Relaxed structures from a DFT study of interstitial H in amorphous In-Ga-Zn oxide (In:Ga:Zn = 1:1:2)

They can include metastable forms and reference structures, such as a clean host or a free molecule. Learned potentials proposed many of the starting structures, and made any amorphous part.

A periodic cell (Ga18HIn18O90Zn36, charge +1), relaxed in r2SCAN:
163
Lattice="12.6079 0 0 0 12.6079 0 0 0 12.6079" pbc="T T T"
O 1.744 6.119 0.039
O 9.882 0.126 0.148
O 10.912 9.698 0.147
H 5.879 9.618 0.233
Zn 9.311 10.874 0.184
O 3.439 11.974 0.165
O 11.693 6.854 0.304
Zn 5.332 0.013 0.409
O 7.723 9.86 0.391
O 1.433 10.03 0.406
O 2.542 3.143 0.782
In 9.654 6.728 0.859
Zn 11.734 0.401 0.984
In 2.489 0.987 1.012
O 7.758 5.551 1.008
Ga 6.156 6.434 0.952
O 7.112 12.573 1.081
Zn 3.045 6.8 1.249
Ga 12.385 9.831 1.216
Zn 3.523 10.233 1.192
Ga 8.666 0.873 1.38
O 12.555 4.364 1.415
Ga 0.373 6.16 1.373
Ga 10.736 3.724 1.467
O 8.413 2.685 1.602
O 4.574 5.698 1.62
O 4.534 1.422 1.749
In 4.56 3.579 1.747
O 11.326 2.06 1.905
Zn 6.878 10.792 1.851
O 12.05 11.434 2.08
O 6.209 7.836 2.158
O 3.31 8.495 2.275
O 10.016 5.085 2.495
O 9.561 8.044 2.47
O 12.488 8.613 2.556
O 4.933 11.152 2.617
In 1.05 3.173 2.7
O 1.612 6.359 2.745
O 1.375 1.12 2.777
Zn 8.089 4.755 2.856
O 9.369 0.319 2.998
O 6.179 3.838 3.193
Ga 4.913 0.314 3.256
Ga 4.723 7.781 3.271
Zn 7.364 2.268 3.368
Zn 1.605 8.323 3.359
O 3.014 3.592 3.488
In 7.766 8.255 3.567
O 7.478 10.332 3.628
Ga 10.923 8.325 3.703
In 10.606 1.754 3.919
Ga 12.171 11.232 3.893
O 6.556 0.688 3.952
O 12.052 3.442 4.132
Zn 2.614 5.387 4.117
Zn 10.891 5.082 4.229
O 7.538 6.162 4.205
Zn 8.142 12.083 4.189
O 8.889 2.995 4.35
O 11.679 6.819 4.43
Ga 1.687 0.404 4.513
O 3.579 0.599 4.485
O 4.279 6.39 4.536
O 1.348 11.181 4.509
O 11.118 9.934 4.634
Zn 5.705 10.6 4.571
O 11.918 0.27 4.692
O 5.437 8.717 4.666
In 5.874 4.978 4.936
Zn 3.554 2.431 5.136
O 1.848 8.31 5.25
O 9.15 8.262 5.187
O 1.412 5.015 5.708
O 1.612 1.872 5.783
In 0.498 6.911 5.923
O 8.952 11.884 5.932
O 10.142 4.922 6.046
In 8.717 6.449 6.027
Zn 9.637 10.004 5.985
In 0.06 3.27 6.088
O 4.57 3.782 6.116
Zn 1.9 10.123 6.105
O 5.752 11.651 6.134
In 4.415 7.935 6.35
Zn 10.787 12.572 6.296
O 10.752 1.962 6.385
In 8.819 3.175 6.434
O 7.231 4.911 6.624
Zn 3.067 4.825 6.884
O 3.741 9.831 6.88
Zn 7.313 12.582 6.923
Ga 4.234 11.925 7.125
O 7.335 1.898 7.227
O 4.165 1.218 7.3
O 6.36 7.821 7.312
O 2.218 11.948 7.288
O 3.109 6.688 7.432
Zn 5.548 2.538 7.494
O 11.8 6.977 7.519
O 11.133 11.33 7.728
In 2.182 1.437 7.908
O 9.21 9.484 7.851
O 12.171 3.76 8.015
Zn 10.705 5.156 8.035
Zn 7.216 9.365 8.092
O 1.18 9.529 8.073
O 2.446 3.636 8.295
O 9.006 6.548 8.258
In 6.882 6.073 8.376
Zn 10.313 8.043 8.371
O 9.442 3.487 8.456
O 7.528 11.322 8.462
In 10.943 1.932 8.57
Zn 0.451 7.92 8.717
In 0.402 11.461 8.659
O 0.291 0.998 8.778
Ga 9.441 11.239 8.775
In 3.122 9.901 8.915
O 4.577 11.433 8.943
O 9.592 0.445 9.209
Zn 0.892 4.487 9.171
O 5.108 5.777 9.302
Zn 7.826 3.099 9.398
O 5.653 3.014 9.497
In 3.172 6.402 9.547
Zn 3.721 3.12 9.75
O 1.095 6.372 9.737
Zn 6.291 11.391 9.911
O 11.521 8.285 9.966
O 10.989 5.36 10.106
O 6.554 9.261 10.113
O 2.666 1.559 10.162
O 7.466 4.988 10.192
O 3.638 8.334 10.167
O 2.203 11.317 10.191
Zn 9.125 5.964 10.377
Zn 3.723 12.563 10.447
O 9.422 10.416 10.524
Zn 0.679 1.618 10.716
O 11.227 2.117 10.726
O 12.293 11.108 10.655
O 3.472 4.695 10.936
Ga 5.618 4.941 10.911
Ga 11.101 9.767 10.941
Zn 9.542 1.005 11.041
Zn 12.142 6.725 11.046
O 5.587 0.179 11.09
O 0.634 3.751 11.065
Ga 5.23 8.384 11.061
Zn 6.141 1.997 11.172
O 8.071 2.29 11.184
Ga 11.308 3.878 11.153
Zn 8.116 9.008 11.276
O 9.063 7.399 11.595
Ga 1.233 11.32 11.732
O 5.66 6.722 11.799
Ga 2.056 4.381 12.098
O 5.802 3.671 12.337
O 0.777 0.468 12.385
O 10.071 4.27 12.452
O 4.955 9.489 12.533
Zn 7.955 3.725 12.587

A periodic cell (Ga18HIn18O90Zn36, charge +1), relaxed in HSE06:
163
Lattice="12.6079 0 0 0 12.6079 0 0 0 12.6079" pbc="T T T"
Zn 7.943 3.717 -0.001
O 1.762 6.099 0.046
O 9.865 0.139 0.146
O 10.935 9.713 0.141
H 5.909 9.648 0.204
Zn 9.323 10.875 0.176
O 3.423 11.99 0.186
O 11.696 6.814 0.31
Zn 5.32 0.026 0.395
O 7.727 9.873 0.391
O 1.44 10.046 0.408
O 2.563 3.138 0.768
In 9.662 6.71 0.868
Zn 11.723 0.405 0.979
In 2.484 1.002 1.016
O 7.759 5.553 1.02
Ga 6.159 6.434 0.983
O 7.093 12.563 1.081
Ga 12.4 9.853 1.216
Zn 3.541 10.238 1.204
Zn 3.055 6.784 1.267
Ga 8.638 0.872 1.373
O 12.581 4.345 1.434
Ga 0.391 6.136 1.361
Ga 10.767 3.732 1.462
O 8.363 2.671 1.615
O 4.582 5.673 1.616
O 4.529 1.429 1.752
In 4.555 3.571 1.756
O 11.309 2.062 1.906
Zn 6.871 10.788 1.855
O 12.056 11.444 2.085
O 6.205 7.82 2.196
O 3.32 8.483 2.289
O 10.02 5.071 2.484
O 9.562 8.027 2.469
O 12.495 8.628 2.545
O 4.92 11.149 2.624
In 1.045 3.163 2.728
O 1.605 6.364 2.743
O 1.378 1.125 2.778
Zn 8.091 4.724 2.855
O 9.354 0.322 2.982
Ga 4.914 0.31 3.244
O 6.16 3.816 3.211
Ga 4.72 7.783 3.304
Zn 7.354 2.25 3.4
Zn 1.606 8.321 3.359
O 2.99 3.6 3.479
In 7.781 8.234 3.565
O 7.467 10.301 3.624
Ga 10.945 8.326 3.666
O 6.556 0.652 3.941
In 10.592 1.748 3.898
Ga 12.152 11.239 3.899
O 12.047 3.429 4.145
Zn 2.611 5.395 4.119
Zn 10.87 5.064 4.231
O 7.536 6.14 4.202
Zn 8.154 12.052 4.167
O 8.902 2.989 4.346
O 11.647 6.811 4.411
Ga 1.703 0.401 4.508
O 3.58 0.61 4.466
O 4.284 6.38 4.539
O 1.319 11.2 4.537
O 11.099 9.923 4.61
Zn 5.698 10.591 4.566
O 11.867 0.27 4.684
O 5.408 8.715 4.701
In 5.868 4.976 4.932
Zn 3.542 2.438 5.121
O 9.103 8.244 5.208
O 1.771 8.311 5.256
O 1.398 5.02 5.707
O 1.603 1.863 5.78
In 0.452 6.893 5.895
O 8.95 11.854 5.915
O 10.112 4.923 6.045
In 8.69 6.435 6.031
Zn 9.625 9.98 5.977
In 0.056 3.25 6.092
O 4.563 3.782 6.094
Zn 1.882 10.106 6.125
O 5.724 11.633 6.135
Zn 10.764 12.571 6.298
O 10.755 1.962 6.406
In 8.827 3.158 6.428
In 4.452 7.945 6.398
O 7.209 4.927 6.629
Zn 3.065 4.828 6.874
O 3.718 9.81 6.907
Zn 7.308 12.551 6.892
O 7.33 1.873 7.09
Ga 4.223 11.922 7.135
O 4.158 1.211 7.302
O 6.372 7.82 7.344
O 2.221 11.951 7.305
O 3.167 6.679 7.44
Zn 5.568 2.51 7.451
O 11.805 6.981 7.513
O 11.143 11.349 7.742
In 2.188 1.44 7.907
O 9.229 9.49 7.859
O 12.168 3.764 8.003
Zn 10.691 5.147 8.029
Zn 7.244 9.361 8.122
O 1.175 9.546 8.105
O 2.443 3.638 8.28
O 8.999 6.545 8.262
O 9.426 3.474 8.445
In 6.874 6.065 8.38
Zn 10.315 8.035 8.37
O 7.542 11.328 8.466
In 10.944 1.932 8.57
Zn 0.444 7.924 8.716
In 0.404 11.477 8.666
O 0.302 1.008 8.773
Ga 9.452 11.245 8.778
In 3.111 9.915 8.93
O 4.577 11.425 8.942
O 9.605 0.449 9.211
Zn 0.895 4.49 9.163
O 5.123 5.808 9.343
O 5.686 3 9.436
Zn 7.833 3.166 9.436
In 3.183 6.417 9.544
Zn 3.754 3.149 9.711
O 1.115 6.378 9.728
Zn 6.291 11.399 9.903
O 11.522 8.286 9.973
O 2.685 1.586 10.138
O 10.991 5.357 10.106
O 6.566 9.26 10.13
O 7.461 5.026 10.21
O 3.65 8.344 10.162
O 2.218 11.335 10.2
Zn 9.135 5.988 10.375
Zn 3.731 12.587 10.417
O 9.442 10.416 10.525
Zn 0.697 1.627 10.707
O 11.235 2.127 10.707
O 12.324 11.102 10.654
O 3.476 4.704 10.919
Ga 11.122 9.777 10.938
Zn 9.546 1.025 11.037
Ga 5.621 4.996 10.953
Zn 12.143 6.726 11.041
O 5.583 0.198 11.082
Zn 6.142 2.018 11.131
O 0.639 3.758 11.065
Ga 11.315 3.878 11.146
Ga 5.231 8.401 11.068
O 8.071 2.303 11.19
Zn 8.133 9.008 11.291
O 9.068 7.393 11.622
Ga 1.257 11.338 11.74
O 5.656 6.752 11.838
Ga 2.075 4.37 12.086
O 5.797 3.684 12.317
O 0.782 0.48 12.384
O 10.088 4.246 12.453
O 4.979 9.515 12.533

A periodic cell (Ga18HIn18O90Zn36, charge +1), relaxed in r2SCAN:
163
Lattice="12.6079 0 0 0 12.6079 0 0 0 12.6079" pbc="T T T"
O 9.885 0.024 0.115
O 1.558 6.276 0.13
O 5.114 9.829 0.138
Zn 9.116 10.853 0.079
O 3.304 12.005 0.076
H 11.44 7.914 0.232
O 11.058 9.43 0.151
Zn 5.364 11.964 0.223
O 11.488 6.905 0.27
O 8.117 9.24 0.353
O 1.524 10.013 0.439
In 9.206 7.371 0.677
O 7.277 11.936 0.771
Zn 11.699 0.391 0.947
O 2.461 3.279 0.854
In 2.534 1.085 0.992
O 7.745 5.739 0.958
Ga 6.085 6.527 0.964
Ga 12.495 9.814 1.245
Ga 8.496 0.623 1.321
Zn 2.971 6.775 1.326
Zn 3.453 10.225 1.269
O 8.13 2.403 1.495
Ga 10.742 3.824 1.472
Zn 6.687 10.046 1.502
O 12.461 4.602 1.559
Ga 0.247 6.42 1.583
O 4.548 1.497 1.659
O 4.555 5.743 1.655
O 11.369 2.124 1.811
In 4.556 3.617 1.805
O 12.086 11.381 2.076
O 6.199 7.903 2.203
O 12.541 8.326 2.376
O 3.3 8.469 2.354
O 9.496 7.964 2.607
O 4.72 11.18 2.6
In 1.045 3.258 2.693
O 9.84 4.83 2.67
O 1.392 1.184 2.764
Zn 7.964 4.976 2.802
O 9.407 0.184 2.863
O 1.666 6.312 2.852
Ga 4.899 0.355 3.116
O 6.236 3.931 3.216
Zn 7.376 2.3 3.34
Ga 4.716 7.778 3.341
Zn 1.622 8.272 3.439
O 7.356 10.286 3.384
O 3.054 3.594 3.535
O 6.602 0.613 3.703
In 10.579 1.702 3.76
Ga 10.861 8.228 3.802
In 7.713 8.299 3.782
Ga 12.185 11.257 3.906
Zn 8.148 11.947 4.023
O 12.068 3.371 4.154
Zn 2.651 5.353 4.225
Zn 10.864 4.967 4.258
O 7.498 6.233 4.311
O 3.64 0.643 4.437
O 11.697 6.713 4.383
Zn 5.619 10.67 4.388
Ga 1.769 0.445 4.463
O 8.887 2.719 4.46
O 1.358 11.238 4.514
O 4.3 6.414 4.622
O 11.235 9.853 4.61
O 11.818 0.268 4.663
O 5.488 8.746 4.702
In 5.883 4.973 5.021
Zn 3.591 2.423 5.217
O 9.264 8.238 5.263
O 1.72 8.354 5.312
O 1.629 1.85 5.795
O 1.427 4.999 5.789
O 8.948 11.79 5.814
In 0.456 6.857 5.939
O 5.747 11.643 6.029
In 0.051 3.201 6.113
O 10.151 4.853 6.079
In 8.759 6.403 6.091
Zn 9.805 9.989 6.083
Zn 1.879 10.161 6.138
O 4.573 3.818 6.184
Zn 10.722 12.6 6.275
In 4.482 7.96 6.408
O 10.797 1.936 6.508
In 8.852 3.091 6.49
O 7.256 4.876 6.677
Zn 7.327 12.543 6.793
O 3.75 9.838 6.875
Zn 3.086 4.879 6.983
Ga 4.24 11.953 7.035
O 4.151 1.253 7.183
O 7.331 1.839 7.262
O 2.244 11.959 7.277
O 6.413 7.812 7.361
Zn 5.547 2.516 7.547
O 3.172 6.748 7.519
O 11.79 6.961 7.554
O 11.14 11.312 7.691
In 2.209 1.453 7.933
O 9.243 9.45 7.927
O 12.21 3.754 8.049
Zn 10.732 5.112 8.049
Zn 7.226 9.399 8.069
O 1.207 9.567 8.109
O 2.474 3.647 8.342
O 9.022 6.493 8.264
In 6.891 6.04 8.424
O 7.578 11.335 8.39
O 9.423 3.467 8.53
Zn 10.294 7.981 8.52
In 10.974 1.929 8.63
Zn 0.485 7.937 8.688
In 0.41 11.472 8.709
O 0.328 0.991 8.812
Ga 9.477 11.243 8.774
In 3.172 9.969 8.913
O 4.605 11.538 8.862
O 9.629 0.426 9.235
Zn 0.929 4.506 9.201
O 5.1 5.723 9.342
Zn 7.757 3.002 9.391
O 5.625 2.923 9.519
O 1.151 6.401 9.743
In 3.24 6.55 9.656
Zn 3.727 3.247 9.836
Zn 6.325 11.542 9.801
O 11.607 8.313 9.989
O 11.045 5.299 10.129
O 6.5 9.439 10.127
O 2.685 1.638 10.187
O 7.435 4.955 10.239
O 2.24 11.385 10.161
O 3.701 8.486 10.281
Zn 3.751 0.046 10.387
Zn 9.162 5.733 10.39
O 9.494 10.444 10.555
Zn 0.715 1.615 10.752
O 11.263 2.066 10.768
O 12.392 11.135 10.752
O 3.428 4.824 11.05
Ga 5.635 5.063 11.009
Zn 12.177 6.682 10.988
Zn 8.151 8.973 10.954
Ga 11.194 9.809 10.964
O 5.587 0.188 11.087
Zn 9.538 0.992 11.069
O 0.628 3.795 11.127
O 8.03 2.226 11.174
Ga 11.318 3.82 11.197
O 9.167 7.406 11.234
Zn 6.081 2.02 11.289
Ga 5.241 8.702 11.299
O 5.627 6.907 11.828
Ga 1.43 11.393 11.807
Ga 1.972 4.537 12.181
O 0.791 0.508 12.426
O 5.815 3.765 12.376
O 10.013 4.169 12.438
Zn 7.982 3.648 12.604

A periodic cell (Ga18HIn18O90Zn36, charge +1), relaxed in HSE06:
163
Lattice="12.6079 0 0 0 12.6079 0 0 0 12.6079" pbc="T T T"
O 9.876 0.01 0.124
O 1.543 6.261 0.138
O 11.096 9.492 0.125
O 5.128 9.835 0.148
O 3.291 12.015 0.129
H 11.436 7.91 0.233
Zn 9.393 10.763 0.192
Zn 5.322 11.994 0.188
O 11.476 6.917 0.265
O 8.19 9.297 0.399
O 1.546 10.015 0.438
In 9.171 7.353 0.683
O 7.164 11.999 0.829
Zn 11.71 0.401 0.944
O 2.44 3.275 0.852
In 2.522 1.095 1.014
O 7.726 5.753 0.972
Ga 6.059 6.517 0.98
Ga 12.532 9.818 1.244
Ga 8.46 0.599 1.306
Zn 2.956 6.766 1.343
Zn 3.48 10.225 1.303
O 8.134 2.385 1.498
Ga 10.732 3.821 1.472
Zn 6.733 10.122 1.487
O 12.441 4.608 1.585
O 4.532 5.709 1.628
Ga 0.236 6.421 1.582
O 4.517 1.514 1.692
O 11.363 2.125 1.812
In 4.531 3.612 1.829
O 12.083 11.373 2.073
O 6.18 7.878 2.223
O 12.539 8.323 2.353
O 3.299 8.455 2.376
O 9.482 7.954 2.595
In 1.023 3.258 2.696
O 9.815 4.8 2.672
O 4.675 11.179 2.669
O 9.384 0.164 2.841
O 1.379 1.194 2.772
Zn 7.943 4.98 2.802
O 1.648 6.315 2.855
Ga 4.891 0.354 3.129
O 6.221 3.924 3.226
Zn 7.375 2.29 3.339
Ga 4.712 7.784 3.368
Zn 1.609 8.266 3.441
O 7.346 10.269 3.395
O 3.016 3.605 3.524
O 6.581 0.619 3.734
In 10.557 1.68 3.73
Ga 10.833 8.219 3.798
In 7.7 8.287 3.765
Ga 12.166 11.257 3.905
Zn 8.127 11.949 4.018
O 12.06 3.357 4.16
Zn 2.643 5.364 4.225
Zn 10.846 4.942 4.251
O 7.482 6.231 4.315
O 3.624 0.661 4.44
O 11.665 6.702 4.358
Zn 5.603 10.653 4.402
Ga 1.767 0.446 4.464
O 8.896 2.686 4.464
O 1.326 11.255 4.534
O 11.773 0.261 4.645
O 4.3 6.409 4.623
O 11.207 9.847 4.582
O 5.495 8.727 4.729
In 5.873 4.973 5.019
Zn 3.564 2.441 5.201
O 9.242 8.216 5.247
O 1.637 8.356 5.313
O 1.612 1.847 5.801
O 1.415 5.008 5.787
O 8.944 11.783 5.807
In 0.413 6.836 5.903
Zn 9.769 9.981 6.048
O 5.729 11.639 6.036
In 0.038 3.186 6.11
O 10.119 4.851 6.069
In 8.735 6.392 6.086
Zn 1.865 10.145 6.149
O 4.562 3.82 6.162
Zn 10.715 12.595 6.277
In 4.519 7.967 6.444
O 10.807 1.93 6.526
In 8.866 3.065 6.484
O 7.232 4.892 6.675
Zn 7.322 12.527 6.795
O 3.732 9.817 6.879
Zn 3.081 4.89 6.976
Ga 4.229 11.96 7.036
O 4.142 1.25 7.203
O 7.334 1.836 7.22
O 2.245 11.965 7.29
O 6.424 7.813 7.396
Zn 5.554 2.507 7.521
O 3.229 6.746 7.532
O 11.804 6.959 7.541
O 11.17 11.329 7.702
In 2.208 1.47 7.927
O 9.269 9.455 7.905
O 12.21 3.758 8.035
Zn 10.717 5.097 8.041
Zn 7.261 9.391 8.101
O 1.217 9.576 8.136
O 2.472 3.655 8.33
O 9.02 6.496 8.252
In 6.888 6.03 8.421
O 7.604 11.331 8.399
O 9.428 3.456 8.511
Zn 10.312 7.979 8.485
In 10.983 1.925 8.633
Zn 0.497 7.93 8.677
In 0.438 11.49 8.702
O 0.342 1.001 8.811
Ga 9.508 11.245 8.763
O 4.618 11.514 8.841
In 3.178 9.967 8.916
O 9.646 0.427 9.223
Zn 0.929 4.507 9.195
Zn 7.77 3.024 9.396
O 5.117 5.729 9.37
O 5.639 2.929 9.488
O 1.178 6.403 9.733
In 3.261 6.552 9.662
Zn 3.741 3.275 9.817
Zn 6.33 11.527 9.796
O 11.618 8.288 9.98
O 11.042 5.3 10.131
O 2.695 1.659 10.162
O 7.455 4.971 10.228
O 6.525 9.447 10.16
O 2.288 11.389 10.173
Zn 3.769 0.076 10.303
O 3.73 8.486 10.268
Zn 9.169 5.787 10.374
O 9.565 10.445 10.529
Zn 0.727 1.62 10.749
O 12.454 11.124 10.733
O 11.263 2.067 10.759
Ga 11.256 9.806 10.916
O 3.414 4.83 11.044
Ga 5.672 5.084 11.021
Zn 12.199 6.669 10.984
Zn 8.191 9.061 11.007
O 5.574 0.199 11.052
Zn 9.542 0.967 11.06
O 0.615 3.803 11.126
O 8.036 2.209 11.16
Ga 11.306 3.816 11.187
Zn 6.086 2.027 11.251
O 9.131 7.429 11.263
Ga 5.252 8.71 11.309
O 5.631 6.916 11.845
Ga 1.482 11.403 11.815
Ga 1.97 4.531 12.173
O 0.804 0.509 12.424
O 5.831 3.769 12.354
O 10.015 4.154 12.438
Zn 7.983 3.61 12.601

A periodic cell (Ga18HIn18O90Zn36, charge +1), relaxed in r2SCAN:
163
Lattice="12.6079 0 0 0 12.6079 0 0 0 12.6079" pbc="T T T"
O 9.896 0.037 0.119
O 1.568 6.274 0.103
O 5.124 9.816 0.141
O 3.278 11.954 0.13
O 10.897 9.569 0.169
Zn 9.199 10.819 0.194
O 11.468 6.775 0.301
Zn 5.371 11.934 0.26
O 8.152 9.165 0.351
O 1.446 9.958 0.413
In 9.498 7.46 0.692
O 2.515 3.279 0.846
O 7.309 11.883 0.783
O 7.862 5.865 0.927
Ga 6.176 6.59 0.943
Zn 11.709 0.383 0.964
In 2.552 1.084 0.995
Ga 12.407 9.765 1.218
Ga 8.501 0.609 1.319
Zn 2.983 6.769 1.313
Zn 3.442 10.212 1.277
O 8.091 2.377 1.473
Ga 10.784 3.825 1.468
O 12.523 4.541 1.546
Ga 0.208 6.399 1.533
Zn 6.711 10.008 1.505
O 4.565 1.507 1.65
O 4.615 5.791 1.621
O 11.357 2.107 1.821
In 4.599 3.647 1.77
O 12.091 11.364 2.073
O 6.216 7.951 2.209
O 3.296 8.476 2.342
O 12.497 8.352 2.422
O 4.737 11.199 2.593
In 1.083 3.253 2.712
O 9.878 4.798 2.693
Zn 8.005 5.052 2.742
O 9.539 8.018 2.66
O 1.409 1.184 2.767
O 1.644 6.326 2.813
O 9.409 0.178 2.866
Ga 4.908 0.373 3.114
O 6.273 3.973 3.175
Zn 7.385 2.33 3.325
Ga 4.723 7.793 3.326
Zn 1.607 8.277 3.418
O 7.369 10.303 3.399
O 3.086 3.618 3.526
O 6.599 0.648 3.724
In 10.578 1.709 3.76
In 7.744 8.319 3.786
Ga 10.93 8.258 3.819
Ga 12.195 11.27 3.899
Zn 8.135 11.982 4.036
O 12.088 3.374 4.158
Zn 2.644 5.381 4.195
Zn 10.92 4.994 4.263
O 7.516 6.25 4.287
O 3.649 0.656 4.438
Zn 5.627 10.686 4.387
Ga 1.779 0.453 4.469
O 8.879 2.684 4.487
O 11.716 6.743 4.47
O 1.365 11.252 4.521
O 4.305 6.42 4.602
O 11.827 0.281 4.663
O 5.461 8.768 4.701
O 11.248 9.884 4.651
In 5.897 4.988 4.988
Zn 3.601 2.442 5.198
O 9.251 8.257 5.306
O 1.768 8.372 5.298
O 1.644 1.866 5.797
O 1.446 5.011 5.778
O 8.942 11.841 5.831
In 0.525 6.887 5.984
O 5.756 11.653 6.042
In 0.06 3.213 6.117
O 10.175 4.855 6.08
In 8.775 6.394 6.065
Zn 9.772 10.033 6.053
Zn 1.883 10.177 6.137
O 4.595 3.826 6.173
Zn 10.74 0.01 6.28
In 4.456 7.975 6.394
O 10.813 1.955 6.524
In 8.873 3.111 6.5
O 7.264 4.891 6.655
Zn 7.322 12.576 6.818
O 3.741 9.856 6.894
Zn 3.101 4.879 6.969
Ga 4.244 11.952 7.047
O 4.155 1.253 7.188
O 2.232 11.962 7.295
O 7.347 1.88 7.35
O 6.381 7.834 7.369
Zn 5.528 2.542 7.548
O 3.139 6.756 7.503
O 11.82 6.985 7.577
O 11.143 11.336 7.704
In 2.216 1.469 7.935
O 9.221 9.494 7.904
Zn 10.763 5.14 8.048
O 12.228 3.783 8.051
Zn 7.203 9.426 8.059
O 1.183 9.555 8.151
O 2.481 3.668 8.347
O 9.039 6.507 8.251
Zn 10.313 8.028 8.343
In 6.892 6.058 8.404
O 7.562 11.362 8.406
In 10.988 1.956 8.642
O 9.438 3.507 8.552
In 0.418 11.493 8.703
O 0.337 1.011 8.812
Zn 0.435 7.958 8.797
Ga 9.47 11.275 8.766
In 3.159 9.977 8.929
O 4.601 11.546 8.875
O 9.621 0.461 9.226
Zn 0.936 4.526 9.218
Zn 7.749 2.888 9.322
O 5.097 5.722 9.321
O 5.61 2.912 9.528
In 3.241 6.55 9.641
Zn 3.725 3.255 9.845
O 1.149 6.424 9.788
Zn 6.316 11.563 9.823
O 11.47 8.276 10.072
O 6.478 9.448 10.117
O 2.687 1.644 10.193
O 7.423 4.963 10.211
O 11.079 5.331 10.161
O 2.245 11.392 10.185
Zn 9.179 5.579 10.307
O 3.687 8.483 10.284
Zn 3.75 0.053 10.389
O 9.48 10.463 10.528
O 12.4 11.148 10.74
Zn 0.721 1.611 10.761
O 11.283 2.078 10.77
H 10.072 7.678 10.759
Ga 5.641 5.077 10.999
Zn 8.111 9.093 11
Ga 11.181 9.868 10.979
O 5.568 0.186 11.132
Zn 9.556 0.992 11.076
O 8.026 2.209 11.139
O 0.654 3.796 11.129
O 3.451 4.835 11.053
O 9.188 7.407 11.116
Ga 11.347 3.834 11.212
Zn 12.295 6.676 11.164
Zn 6.079 2.024 11.298
Ga 5.227 8.7 11.293
O 5.672 6.922 11.804
Ga 1.431 11.381 11.834
Ga 1.997 4.529 12.188
O 0.802 0.508 12.435
O 5.854 3.787 12.375
O 10.011 4.105 12.44
Zn 8.01 3.618 12.579
